Relaxed surfaces of PtZn (P4/mmm)

Miller indices refer to the conventional cell with roughly a = 2.9 Å, c = 3.5 Å. A slab's termination, or an adsorbate's site, needn't be the most stable one. Unless it was free, the lattice is the bulk crystal's, which may come from another functional.

A (101) slab (4 Pt and 4 Zn atoms), relaxed in r2SCAN:
8
Lattice="2.855 0 0 0 4.4945 0 0 0 20.835" pbc="T T F"
Zn 1.427 0.618 7.007
Pt 0 2.877 7.232
Pt 0 0.859 9.29
Zn 1.427 3.127 9.37
Zn 1.427 1.289 11.465
Pt 0 3.557 11.545
Pt 0 1.539 13.603
Zn 1.427 3.798 13.828

A (101) slab with H added as an adsorbate (1 H, 8 Pt and 8 Zn atoms), relaxed in r2SCAN with the first 8 atoms held:
17
Lattice="2.855 4.4945 0 -2.855 4.4945 0 0 0 20.835" pbc="T T F"
Zn -1.427 5.113 5.757
Zn 1.427 5.113 5.757
Pt 0 2.877 5.982
Pt 0 7.372 5.982
Pt 0 0.859 8.04
Pt 0 5.354 8.04
Zn -1.427 3.127 8.12
Zn 1.427 3.127 8.12
Zn -1.433 5.778 10.223
Zn 1.433 5.778 10.223
Pt 0 3.564 10.295
Pt 0 8.014 10.291
Pt 0 1.621 12.363
Pt 0 6.113 12.437
Zn -1.447 3.869 12.551
Zn 1.447 3.869 12.551
H 0 5.435 13.878

A (101) slab with S added as an adsorbate (8 Pt, 1 S and 8 Zn atoms), relaxed in r2SCAN with the first 8 atoms held:
17
Lattice="2.855 4.4945 0 -2.855 4.4945 0 0 0 20.835" pbc="T T F"
Zn -1.427 5.113 5.757
Zn 1.427 5.113 5.757
Pt 0 2.877 5.982
Pt 0 7.372 5.982
Pt 0 0.859 8.04
Pt 0 5.354 8.04
Zn -1.427 3.127 8.12
Zn 1.427 3.127 8.12
Zn -1.427 5.803 10.22
Zn 1.427 5.783 10.24
Pt -0.021 3.554 10.292
Pt 0.021 8.048 10.292
Pt 0.044 1.727 12.435
Pt -0.044 6.221 12.435
Zn 1.427 4.033 12.457
Zn -1.427 3.757 12.613
S -1.427 5.394 14.164

A (101) slab with S added as an adsorbate (8 Pt, 1 S and 8 Zn atoms), relaxed in r2SCAN with the first 8 atoms held:
17
Lattice="2.855 4.4945 0 -2.855 4.4945 0 0 0 20.835" pbc="T T F"
Zn -1.427 5.113 5.757
Zn 1.427 5.113 5.757
Pt 0 2.877 5.982
Pt 0 7.372 5.982
Pt 0 0.859 8.04
Pt 0 5.354 8.04
Zn -1.427 3.127 8.12
Zn 1.427 3.127 8.12
Zn -1.443 5.794 10.193
Zn 1.443 5.794 10.193
Pt 0 3.554 10.33
Pt 0 8.068 10.311
Pt 0 6.043 12.27
Pt 0 1.682 12.385
Zn -1.39 3.787 12.639
Zn 1.39 3.787 12.639
S 0 0.179 14.174
